Relaxed crystal structures

Mg8HfSi7F48 (R-3), relaxed in r2SCAN:
{"group": "R-3", "cell": {"a": 10.012, "c": 25.674}, "sites": [["Hf", "3a", 0, 0, 0], ["Si", "3b", 0, 0, 0.5], ["Si", "9e", 0.5, 0, 0], ["Si", "9d", 0.5, 0, 0.5], ["Mg", "6c", 0, 0, 0.2504], ["Mg", "18f", 0.6573, 0.8291, 0.0855], ["F", "18f", 0.8273, 0.8535, 0.0445], ["F", "18f", 0.352, 0.8811, 0.0395], ["F", "18f", 0.8489, 0.3879, 0.0391], ["F", "18f", 0.3428, 0.3802, 0.0362], ["F", "18f", 0.8519, 0.8762, 0.538], ["F", "18f", 0.3522, 0.8864, 0.5405], ["F", "18f", 0.8469, 0.3918, 0.5387], ["F", "18f", 0.3398, 0.3778, 0.5342]]}

Mg8ThSi7F48 (R-3), relaxed in r2SCAN:
{"group": "R-3", "cell": {"a": 9.987, "c": 26.052}, "sites": [["Th", "3a", 0, 0, 0], ["Si", "3b", 0, 0, 0.5], ["Si", "9e", 0.5, 0, 0], ["Si", "9d", 0.5, 0, 0.5], ["Mg", "6c", 0, 0, 0.2507], ["Mg", "18f", 0.6522, 0.8265, 0.0869], ["F", "18f", 0.8146, 0.8289, 0.0492], ["F", "18f", 0.3549, 0.8771, 0.0395], ["F", "18f", 0.8506, 0.3892, 0.0394], ["F", "18f", 0.3397, 0.3764, 0.0348], ["F", "18f", 0.8547, 0.8719, 0.5376], ["F", "18f", 0.3544, 0.8859, 0.5411], ["F", "18f", 0.8476, 0.3974, 0.5392], ["F", "18f", 0.3344, 0.374, 0.5307]]}

Mg8Si7PoF48 (R-3), relaxed in r2SCAN:
{"group": "R-3", "cell": {"a": 9.956, "c": 25.894}, "sites": [["Po", "3a", 0, 0, 0], ["Si", "3b", 0, 0, 0.5], ["Si", "9e", 0.5, 0, 0], ["Si", "9d", 0.5, 0, 0.5], ["Mg", "6c", 0, 0, 0.2505], ["Mg", "18f", 0.6552, 0.8281, 0.0861], ["F", "18f", 0.8209, 0.8338, 0.0472], ["F", "18f", 0.3531, 0.8771, 0.0393], ["F", "18f", 0.85, 0.3866, 0.0393], ["F", "18f", 0.3413, 0.3767, 0.0356], ["F", "18f", 0.8532, 0.8726, 0.5378], ["F", "18f", 0.3528, 0.8838, 0.5406], ["F", "18f", 0.8474, 0.3918, 0.539], ["F", "18f", 0.3375, 0.3738, 0.5326]]}

Mg8Si7PoF48 (R-3), relaxed in HSE06:
{"group": "R-3", "cell": {"a": 10.281, "c": 25.833}, "sites": [["Po", "3a", 0, 0, 0], ["Si", "3b", 0, 0, 0.5], ["Si", "9e", 0.5, 0, 0], ["Si", "9d", 0.5, 0, 0.5], ["Mg", "6c", 0, 0, 0.2502], ["Mg", "18f", 0.6551, 0.8284, 0.0863], ["F", "18f", 0.8211, 0.8487, 0.047], ["F", "18f", 0.3581, 0.8965, 0.0416], ["F", "18f", 0.8491, 0.409, 0.039], ["F", "18f", 0.338, 0.3911, 0.0332], ["F", "18f", 0.8531, 0.8857, 0.5377], ["F", "18f", 0.3583, 0.9034, 0.5428], ["F", "18f", 0.8478, 0.4168, 0.5387], ["F", "18f", 0.3339, 0.3905, 0.5301]]}

Mg7Si6PoF42 (R-3), relaxed in r2SCAN:
{"group": "R-3", "cell": {"a": 13.149, "c": 12.991}, "sites": [["Po", "3a", 0, 0, 0], ["Si", "18f", 0.2827, 0.8538, -0.0007], ["Mg", "3b", 0, 0, 0.5], ["Mg", "18f", 0.7509, 0.9491, 0.1727], ["F", "18f", 0.8497, 0.9101, 0.094], ["F", "18f", 0.1601, 0.7884, 0.0731], ["F", "18f", 0.4495, 0.6581, 0.075], ["F", "18f", 0.7358, 0.5126, 0.0796], ["F", "18f", 0.0281, 0.3664, 0.0792], ["F", "18f", 0.3068, 0.2259, 0.076], ["F", "18f", 0.5907, 0.0798, 0.0689]]}

MgPoF6 (R-3), relaxed in r2SCAN:
{"group": "R-3", "cell": {"a": 5.345, "c": 14.371}, "sites": [["Po", "3a", 0, 0, 0], ["Mg", "3b", 0, 0, 0.5], ["F", "18f", 0.6499, 0.7008, 0.0865]]}

Mg8Si7PoF48 (P-1), relaxed in r2SCAN:
{"group": "P-1", "cell": {"a": 9.921, "b": 9.918, "c": 9.109, "alpha": 90.01, "beta": 105.72, "gamma": 119.98}, "sites": [["Po", "1a", 0, 0, 0], ["Si", "1d", 0.5, 0, 0], ["Si", "1c", 0, 0.5, 0], ["Si", "1e", 0.5, 0.5, 0], ["Si", "2i", 0.4992, 0.2496, 0.4923], ["Si", "2i", 0.0003, 0.2526, 0.4996], ["Mg", "2i", 0.7399, 0.8698, 0.2587], ["Mg", "2i", 0.2592, 0.8681, 0.2588], ["Mg", "2i", 0.2579, 0.3904, 0.2582], ["Mg", "2i", 0.7512, 0.3761, 0.2481], ["F", "2i", 0.8689, 0.8577, 0.1429], ["F", "2i", 0.2117, 0.0081, 0.1427], ["F", "2i", 0.0606, 0.203, 0.1418], ["F", "2i", 0.3914, 0.894, 0.1163], ["F", "2i", 0.1648, 0.4979, 0.1149], ["F", "2i", 0.5623, 0.6665, 0.1175], ["F", "2i", 0.8906, 0.4024, 0.1182], ["F", "2i", 0.6548, 0.4846, 0.1162], ["F", "2i", 0.5757, 0.1692, 0.1198], ["F", "2i", 0.378, 0.3937, 0.1084], ["F", "2i", 0.6589, 0.9815, 0.1057], ["F", "2i", 0.0689, 0.6754, 0.1084], ["F", "2i", 0.1188, 0.3634, 0.3925], ["F", "2i", 0.612, 0.3514, 0.3793], ["F", "2i", 0.1171, 0.851, 0.3884], ["F", "2i", 0.6114, 0.8522, 0.3911], ["F", "2i", 0.8458, 0.2741, 0.3915], ["F", "2i", 0.339, 0.2582, 0.3784], ["F", "2i", 0.844, 0.7699, 0.4001], ["F", "2i", 0.3359, 0.75, 0.3876], ["F", "2i", 0.9213, 0.0826, 0.3786], ["F", "2i", 0.4407, 0.077, 0.3917], ["F", "2i", 0.9257, 0.5811, 0.3769], ["F", "2i", 0.4393, 0.5798, 0.3961]]}

PbMg8Si7F48 (R-3), relaxed in r2SCAN:
{"group": "R-3", "cell": {"a": 9.927, "c": 25.792}, "sites": [["Pb", "3a", 0, 0, 0], ["Si", "3b", 0, 0, 0.5], ["Si", "9e", 0.5, 0, 0], ["Si", "9d", 0.5, 0, 0.5], ["Mg", "6c", 0, 0, 0.2504], ["Mg", "18f", 0.6576, 0.8294, 0.0855], ["F", "18f", 0.8261, 0.8383, 0.0458], ["F", "18f", 0.3517, 0.877, 0.0391], ["F", "18f", 0.8494, 0.3844, 0.0391], ["F", "18f", 0.3424, 0.3766, 0.0362], ["F", "18f", 0.8518, 0.8735, 0.5379], ["F", "18f", 0.3514, 0.882, 0.5401], ["F", "18f", 0.8473, 0.3877, 0.5388], ["F", "18f", 0.3399, 0.374, 0.534]]}

TlMg7ScSi7F48 (P1), relaxed in r2SCAN:
{"group": "P1", "cell": {"a": 10.389, "b": 10.392, "c": 10.397, "alpha": 57.14, "beta": 57.24, "gamma": 57.27}, "sites": [["Tl", "1a", 0.01, -0.0075, -0.0142], ["Sc", "1a", 0.7511, 0.249, 0.2468], ["Si", "1a", 0.5001, -0.001, 0.0007], ["Si", "1a", 0.003, 0.5057, -0.0045], ["Si", "1a", 0.0035, -0.0037, 0.5006], ["Si", "1a", 0.4937, 0.5058, -0.0053], ["Si", "1a", 0.4978, -0.0044, 0.5025], ["Si", "1a", -0.0008, 0.4984, 0.5016], ["Si", "1a", 0.497, 0.5004, 0.5032], ["Mg", "1a", 0.2502, 0.2504, 0.2505], ["Mg", "1a", 0.7488, 0.7494, 0.7489], ["Mg", "1a", 0.2534, 0.7462, 0.2529], ["Mg", "1a", 0.2508, 0.253, 0.7494], ["Mg", "1a", 0.2555, 0.7471, 0.7402], ["Mg", "1a", 0.7449, 0.2527, 0.7478], ["Mg", "1a", 0.7466, 0.7452, 0.2545], ["F", "1a", 0.8713, 0.0453, 0.2174], ["F", "1a", 0.2159, 0.8697, 0.0544], ["F", "1a", 0.0521, 0.2127, 0.883], ["F", "1a", 0.1371, 0.9517, 0.7638], ["F", "1a", 0.785, 0.1332, 0.9458], ["F", "1a", 0.9458, 0.7821, 0.1294], ["F", "1a", 0.395, 0.5629, 0.1585], ["F", "1a", 0.1589, 0.3888, 0.5684], ["F", "1a", 0.5587, 0.1659, 0.3883], ["F", "1a", 0.6016, 0.4403, 0.836], ["F", "1a", 0.8388, 0.607, 0.4363], ["F", "1a", 0.4425, 0.8305, 0.6101], ["F", "1a", 0.8868, 0.5761, 0.6534], ["F", "1a", 0.6538, 0.8942, 0.5722], ["F", "1a", 0.5718, 0.6564, 0.8839], ["F", "1a", 0.1117, 0.4207, 0.3498], ["F", "1a", 0.3462, 0.106, 0.4261], ["F", "1a", 0.4244, 0.3481, 0.1108], ["F", "1a", 0.3783, 0.07, 0.6568], ["F", "1a", 0.6613, 0.3816, 0.0619], ["F", "1a", 0.0728, 0.6548, 0.3795], ["F", "1a", 0.6216, 0.9294, 0.3423], ["F", "1a", 0.3338, 0.6252, 0.9296], ["F", "1a", 0.9264, 0.3412, 0.6242], ["F", "1a", 0.3858, 0.5626, 0.6637], ["F", "1a", 0.6587, 0.3852, 0.5661], ["F", "1a", 0.565, 0.6586, 0.3906], ["F", "1a", 0.6116, 0.4364, 0.3382], ["F", "1a", 0.3398, 0.6125, 0.4342], ["F", "1a", 0.4334, 0.3395, 0.6101], ["F", "1a", 0.8955, 0.0689, 0.6546], ["F", "1a", 0.6555, 0.8921, 0.0732], ["F", "1a", 0.0675, 0.6649, 0.8872], ["F", "1a", 0.1023, 0.931, 0.3421], ["F", "1a", 0.345, 0.1066, 0.9278], ["F", "1a", 0.9359, 0.3395, 0.1084], ["F", "1a", 0.3857, 0.0849, 0.1464], ["F", "1a", 0.1488, 0.3939, 0.0798], ["F", "1a", 0.081, 0.1481, 0.3834], ["F", "1a", 0.6144, 0.9135, 0.8546], ["F", "1a", 0.8528, 0.6085, 0.9177], ["F", "1a", 0.918, 0.8509, 0.614], ["F", "1a", 0.8701, 0.5693, 0.1555], ["F", "1a", 0.1641, 0.8675, 0.5621], ["F", "1a", 0.5711, 0.1559, 0.8698], ["F", "1a", 0.1312, 0.433, 0.8415], ["F", "1a", 0.8379, 0.1287, 0.4334], ["F", "1a", 0.4295, 0.842, 0.1316]]}

CaPbMg7Si7F48 (R3), relaxed in r2SCAN:
{"group": "R3", "cell": {"a": 9.996, "c": 26.08}, "sites": [["Pb", "3a", 0, 0, 0.0003], ["Ca", "3a", 0, 0, 0.7486], ["Mg", "3a", 0, 0, 0.2502], ["Si", "3a", 0, 0, 0.5], ["Si", "9b", 0.009, 0.5022, -0.0021], ["Si", "9b", 0.3256, 0.1646, 0.1687], ["Mg", "9b", 0.6574, 0.8289, 0.0855], ["Mg", "9b", 0.3425, 0.1709, 0.9145], ["F", "9b", 0.8248, 0.8416, 0.0454], ["F", "9b", 0.1751, 0.1565, 0.9548], ["F", "9b", 0.3427, 0.8658, 0.0354], ["F", "9b", 0.6466, 0.1185, 0.9616], ["F", "9b", 0.8644, 0.3763, 0.0349], ["F", "9b", 0.1556, 0.6251, 0.9603], ["F", "9b", 0.3488, 0.3842, 0.0372], ["F", "9b", 0.6483, 0.626, 0.9589], ["F", "9b", 0.8505, 0.8782, 0.5374], ["F", "9b", 0.1494, 0.122, 0.4624], ["F", "9b", 0.353, 0.887, 0.5399], ["F", "9b", 0.6557, 0.126, 0.4628], ["F", "9b", 0.8419, 0.3782, 0.5388], ["F", "9b", 0.4749, 0.2868, 0.1326], ["F", "9b", 0.3491, 0.3704, 0.5388], ["F", "9b", 0.6542, 0.6198, 0.465]]}

PbMg8Si7F48 (R-3), relaxed in r2SCAN:
{"group": "R-3", "cell": {"a": 10.227, "c": 25.323}, "sites": [["Pb", "3a", 0, 0, 0], ["Si", "3b", 0, 0, 0.5], ["Si", "9e", 0.5, 0, 0], ["Si", "9d", 0.5, 0, 0.5], ["Mg", "6c", 0, 0, 0.2498], ["Mg", "18f", 0.6577, 0.8295, 0.0857], ["F", "18f", 0.8268, 0.8486, 0.0464], ["F", "18f", 0.3682, 0.915, 0.0479], ["F", "18f", 0.8457, 0.4392, 0.0383], ["F", "18f", 0.3254, 0.3995, 0.0277], ["F", "18f", 0.8523, 0.8835, 0.5385], ["F", "18f", 0.3658, 0.918, 0.5476], ["F", "18f", 0.8469, 0.4442, 0.5387], ["F", "18f", 0.3237, 0.4011, 0.5257]]}

PbMg8Si7F48 (P1), relaxed in r2SCAN:
{"group": "P1", "cell": {"a": 10.369, "b": 10.415, "c": 10.191, "alpha": 56.66, "beta": 55.86, "gamma": 56.59}, "sites": [["Mg", "1a", 0.005, 0.995, 0.995], ["Pb", "1a", 0.7897, 0.2421, 0.2045], ["Si", "1a", 0.4953, 0.0161, 0.0054], ["Si", "1a", 0.0041, 0.5298, -0.0055], ["Si", "1a", 0.0008, 0.0151, 0.5001], ["Si", "1a", 0.482, 0.5334, -0.0116], ["Si", "1a", 0.4935, 0.0151, 0.5029], ["Si", "1a", -0.0085, 0.5144, 0.5097], ["Si", "1a", 0.4983, 0.5087, 0.501], ["Mg", "1a", 0.2467, 0.271, 0.2507], ["Mg", "1a", 0.7433, 0.7692, 0.7523], ["Mg", "1a", 0.2457, 0.7704, 0.2431], ["Mg", "1a", 0.232, 0.2601, 0.7706], ["Mg", "1a", 0.2436, 0.7798, 0.7402], ["Mg", "1a", 0.7445, 0.2595, 0.7648], ["Mg", "1a", 0.7495, 0.7656, 0.252], ["F", "1a", 0.8777, 0.005, 0.2391], ["F", "1a", 0.1963, 0.8976, 0.0481], ["F", "1a", 0.0066, 0.2142, 0.9563], ["F", "1a", 0.1217, 0.9778, 0.781], ["F", "1a", 0.7949, 0.1498, 0.9621], ["F", "1a", 0.9462, 0.809, 0.1164], ["F", "1a", 0.3864, 0.5797, 0.1615], ["F", "1a", 0.1478, 0.3926, 0.586], ["F", "1a", 0.5582, 0.1887, 0.3762], ["F", "1a", 0.5977, 0.4681, 0.8247], ["F", "1a", 0.8304, 0.6308, 0.4441], ["F", "1a", 0.4378, 0.8501, 0.6144], ["F", "1a", 0.8754, 0.5832, 0.6743], ["F", "1a", 0.6557, 0.9131, 0.5647], ["F", "1a", 0.552, 0.6907, 0.8766], ["F", "1a", 0.1099, 0.4459, 0.3457], ["F", "1a", 0.3347, 0.1308, 0.4346], ["F", "1a", 0.432, 0.3623, 0.1095], ["F", "1a", 0.3778, 0.0872, 0.6636], ["F", "1a", 0.6693, 0.4226, 0.0363], ["F", "1a", 0.0683, 0.6679, 0.3949], ["F", "1a", 0.611, 0.9534, 0.3352], ["F", "1a", 0.3176, 0.6417, 0.9348], ["F", "1a", 0.9199, 0.3568, 0.6255], ["F", "1a", 0.38, 0.5841, 0.6601], ["F", "1a", 0.657, 0.391, 0.5695], ["F", "1a", 0.5752, 0.6624, 0.3798], ["F", "1a", 0.6239, 0.4356, 0.3252], ["F", "1a", 0.3457, 0.624, 0.4232], ["F", "1a", 0.4255, 0.3536, 0.6138], ["F", "1a", 0.8853, 0.0779, 0.6658], ["F", "1a", 0.6575, 0.9049, 0.0684], ["F", "1a", 0.0581, 0.6939, 0.8727], ["F", "1a", 0.1029, 0.9613, 0.3284], ["F", "1a", 0.3314, 0.1295, 0.9415], ["F", "1a", 0.9536, 0.3481, 0.131], ["F", "1a", 0.3796, 0.088, 0.1674], ["F", "1a", 0.166, 0.4218, 0.0592], ["F", "1a", 0.0657, 0.1771, 0.3853], ["F", "1a", 0.6094, 0.9476, 0.8409], ["F", "1a", 0.8385, 0.6197, 0.9387], ["F", "1a", 0.9263, 0.8595, 0.6124], ["F", "1a", 0.8802, 0.5836, 0.1641], ["F", "1a", 0.1683, 0.8941, 0.5513], ["F", "1a", 0.5604, 0.1779, 0.8828], ["F", "1a", 0.119, 0.4536, 0.8382], ["F", "1a", 0.8279, 0.1394, 0.4385], ["F", "1a", 0.4297, 0.8557, 0.1267]]}
